Relaxed surfaces of IrGaAu (P4mm)

Miller indices refer to the conventional cell with roughly a = 3.0 Å, c = 10.1 Å. A slab's termination, or an adsorbate's site, needn't be the most stable one. Unless it was free, the lattice is the bulk crystal's, which may come from another functional.

A (001) slab (2 Au, 2 Ga and 2 Ir atoms), relaxed in r2SCAN with the first 3 atoms held:
6
Lattice="2.9672 0 0 0 2.9672 0 0 0 22.6708" pbc="T T F"
Au 1.484 1.484 5.947
Ir 0 0 7.875
Ga 1.484 1.484 9.288
Ir 0 0 10.933
Ga 1.484 1.484 12.469
Au 0 0 14.218

A (001) slab with H added as an adsorbate (10 Au, 10 Ga, 1 H and 10 Ir atoms), relaxed in r2SCAN with the first 15 atoms held:
31
Lattice="2.9672 5.9343 0 -5.9343 2.9672 0 0 0 22.6708" pbc="T T F"
Au 0 0 5.935
Au -2.967 2.967 5.935
Au 0 2.967 5.935
Au -2.967 5.934 5.935
Au 0 5.934 5.935
Ga -1.484 1.484 7.688
Ga -4.451 4.451 7.688
Ga -1.484 4.451 7.688
Ga 1.484 4.451 7.688
Ga -1.484 7.418 7.688
Ir 0 0 9.218
Ir -2.967 2.967 9.218
Ir 0 2.967 9.218
Ir -2.967 5.934 9.218
Ir 0 5.934 9.218
Ga -1.482 1.492 10.872
Ga -4.452 4.442 10.872
Ga -1.494 4.451 10.872
Ga 1.484 4.451 10.863
Ga -1.473 7.417 10.872
Ir -2.967 2.967 12.323
Ir 0 2.988 12.256
Ir -2.978 5.917 12.284
Ir 0.01 5.952 12.284
Ir -2.967 8.881 12.256
Au -1.474 4.472 14.217
Au 1.484 4.451 14.209
Au -1.493 7.397 14.217
Au -1.491 1.492 14.253
Au -4.443 4.442 14.253
H 0 1.484 15.178

A (001) slab with H added as an adsorbate (10 Au, 10 Ga, 1 H and 10 Ir atoms), relaxed in r2SCAN with the first 15 atoms held:
31
Lattice="2.9672 5.9343 0 -5.9343 2.9672 0 0 0 22.6708" pbc="T T F"
Au 0 0 5.935
Au -2.967 2.967 5.935
Au 0 2.967 5.935
Au -2.967 5.934 5.935
Au 0 5.934 5.935
Ga -1.484 1.484 7.688
Ga -4.451 4.451 7.688
Ga -1.484 4.451 7.688
Ga 1.484 4.451 7.688
Ga -1.484 7.418 7.688
Ir 0 0 9.218
Ir -2.967 2.967 9.218
Ir 0 2.967 9.218
Ir -2.967 5.934 9.218
Ir 0 5.934 9.218
Ga -1.492 1.497 10.871
Ga -4.442 4.435 10.87
Ga -1.498 4.442 10.87
Ga 1.484 4.449 10.851
Ga -1.469 7.426 10.872
Ir -0.003 2.973 12.251
Ir -2.974 5.93 12.253
Ir 0.007 5.936 12.252
Ir -2.965 8.892 12.252
Ir -2.966 2.97 12.38
H -2.948 3.001 14.072
Au -1.411 1.374 14.236
Au 1.487 4.449 14.234
Au -1.37 4.527 14.238
Au -4.535 4.556 14.236
Au -1.587 7.34 14.236

A (001) slab with O added as an adsorbate (10 Au, 10 Ga, 10 Ir and 1 O atoms), relaxed in r2SCAN with the first 15 atoms held:
31
Lattice="2.9672 5.9343 0 -5.9343 2.9672 0 0 0 22.6708" pbc="T T F"
Au -1.484 1.484 5.947
Au -4.451 4.451 5.947
Au -1.484 4.451 5.947
Au 1.484 4.451 5.947
Au -1.484 7.418 5.947
Ir 0 0 7.875
Ir -2.967 2.967 7.875
Ir 0 2.967 7.875
Ir -2.967 5.934 7.875
Ir 0 5.934 7.875
Ga -1.484 1.484 9.288
Ga -4.451 4.451 9.288
Ga -1.484 4.451 9.288
Ga 1.484 4.451 9.288
Ga -1.484 7.418 9.288
Ir -2.967 2.967 10.941
Ir 0.001 2.966 10.95
Ir -2.973 5.935 10.938
Ir 0.004 5.935 10.937
Ir 2.965 5.934 10.952
Ga -1.496 1.51 12.434
Ga -4.438 4.425 12.433
Ga -1.468 4.468 12.45
Ga 1.482 4.451 12.442
Ga -1.499 7.4 12.452
O 1.473 4.45 14.262
Au -1.489 5.933 14.578
Au -4.4 2.703 14.663
Au -1.537 3.229 14.661
Au -4.582 5.312 14.762
Au 1.616 6.554 14.762

A (001) slab with O added as an adsorbate (10 Au, 10 Ga, 10 Ir and 1 O atoms), relaxed in r2SCAN with the first 15 atoms held:
31
Lattice="2.9672 5.9343 0 -5.9343 2.9672 0 0 0 22.6708" pbc="T T F"
Au -1.484 1.484 5.947
Au -4.451 4.451 5.947
Au -1.484 4.451 5.947
Au 1.484 4.451 5.947
Au -1.484 7.418 5.947
Ir 0 0 7.875
Ir -2.967 2.967 7.875
Ir 0 2.967 7.875
Ir -2.967 5.934 7.875
Ir 0 5.934 7.875
Ga -1.484 1.484 9.288
Ga -4.451 4.451 9.288
Ga -1.484 4.451 9.288
Ga 1.484 4.451 9.288
Ga -1.484 7.418 9.288
Ir -0.002 2.956 10.941
Ir -2.97 5.93 10.946
Ir -0.006 5.937 10.943
Ir -0.004 0.004 10.965
Ir -2.976 2.963 10.952
Ga -4.439 4.449 12.45
Ga -1.495 4.441 12.433
Ga 1.471 4.461 12.392
Ga -1.471 7.399 12.444
Ga -1.479 1.503 12.462
O -4.417 4.42 14.27
Au -1.274 3.012 14.582
Au -1.605 5.707 14.641
Au 1.147 6.307 14.698
Au -2.106 8.322 14.708
Au 1.526 3.651 14.78

A (001) slab with O added as an adsorbate (10 Au, 10 Ga, 10 Ir and 1 O atoms), relaxed in r2SCAN with the first 15 atoms held:
31
Lattice="2.9672 5.9343 0 -5.9343 2.9672 0 0 0 22.6708" pbc="T T F"
Au -1.484 1.484 5.947
Au -4.451 4.451 5.947
Au -1.484 4.451 5.947
Au 1.484 4.451 5.947
Au -1.484 7.418 5.947
Ir 0 0 7.875
Ir -2.967 2.967 7.875
Ir 0 2.967 7.875
Ir -2.967 5.934 7.875
Ir 0 5.934 7.875
Ga -1.484 1.484 9.288
Ga -4.451 4.451 9.288
Ga -1.484 4.451 9.288
Ga 1.484 4.451 9.288
Ga -1.484 7.418 9.288
Ir -2.967 5.934 10.923
Ir -5.926 2.974 10.956
Ir -2.975 2.96 10.956
Ir -0.007 2.975 10.956
Ir 0.007 5.926 10.956
Ga -1.484 1.484 12.398
Ga -4.451 4.483 12.451
Ga -1.516 4.451 12.451
Ga 1.516 4.451 12.451
Ga -1.483 7.386 12.451
O -1.484 1.484 14.255
Au 0.341 3.1 14.29
Au -3.1 3.308 14.29
Au -0.341 5.801 14.29
Au -2.834 8.56 14.29
Au -2.967 5.934 14.729

A (001) slab (10 Au, 10 Ga and 10 Ir atoms), relaxed in r2SCAN with the first 15 atoms held:
30
Lattice="2.9672 5.9343 0 -5.9343 2.9672 0 0 0 22.6708" pbc="T T F"
Au -1.484 1.484 5.947
Au -4.451 4.451 5.947
Au -1.484 4.451 5.947
Au 1.484 4.451 5.947
Au -1.484 7.418 5.947
Ir 0 0 7.875
Ir -2.967 2.967 7.875
Ir 0 2.967 7.875
Ir -2.967 5.934 7.875
Ir 0 5.934 7.875
Ga -1.484 1.484 9.288
Ga -4.451 4.451 9.288
Ga -1.484 4.451 9.288
Ga 1.484 4.451 9.288
Ga -1.484 7.418 9.288
Ir -2.974 2.966 10.952
Ir -0.006 2.966 10.952
Ir -2.974 5.933 10.952
Ir -0.007 5.933 10.952
Ir 2.961 5.933 10.952
Ga -1.488 1.483 12.449
Ga -1.488 4.45 12.449
Ga 1.479 4.449 12.449
Ga -1.488 7.418 12.449
Ga -4.455 4.45 12.45
Au -4.494 2.965 14.572
Au -1.526 2.966 14.572
Au 1.437 2.967 14.572
Au -1.529 5.935 14.571
Au 1.442 5.933 14.571
